Relaxed surfaces of TaLuC2 (R-3m)

Miller indices refer to the conventional cell with roughly a = 3.3 Å, c = 16.2 Å. A slab's termination, or an adsorbate's site, needn't be the most stable one. Unless it was free, the lattice is the bulk crystal's, which may come from another functional.

A (10-14) slab (14 C, 7 Lu and 7 Ta atoms), relaxed in r2SCAN:
28
Lattice="3.2515 0 0 0 6.6052 0 0 0 29.2887" pbc="T T F"
Lu 1.626 1.696 7.637
C 0 3.511 7.646
C 0 6.531 7.763
Ta 1.626 5.004 7.883
C 1.626 5.062 9.938
Ta 0 0.052 10.031
Lu 0 3.279 10.035
C 1.626 1.547 10.051
C 0 0.061 12.239
Ta 1.626 1.61 12.347
Lu 1.626 4.909 12.329
C 0 3.152 12.397
C 1.626 1.655 14.562
Ta 0 3.201 14.644
Lu 0 6.504 14.644
C 1.626 4.747 14.726
C 0 3.251 16.892
Ta 1.626 4.792 16.942
Lu 1.626 1.493 16.96
C 0 6.342 17.049
C 1.626 4.856 19.238
Lu 0 3.123 19.253
Ta 0 6.35 19.258
C 1.626 1.341 19.35
Ta 1.626 1.398 21.405
C 0 6.477 21.526
C 0 2.892 21.643
Lu 1.626 4.706 21.651
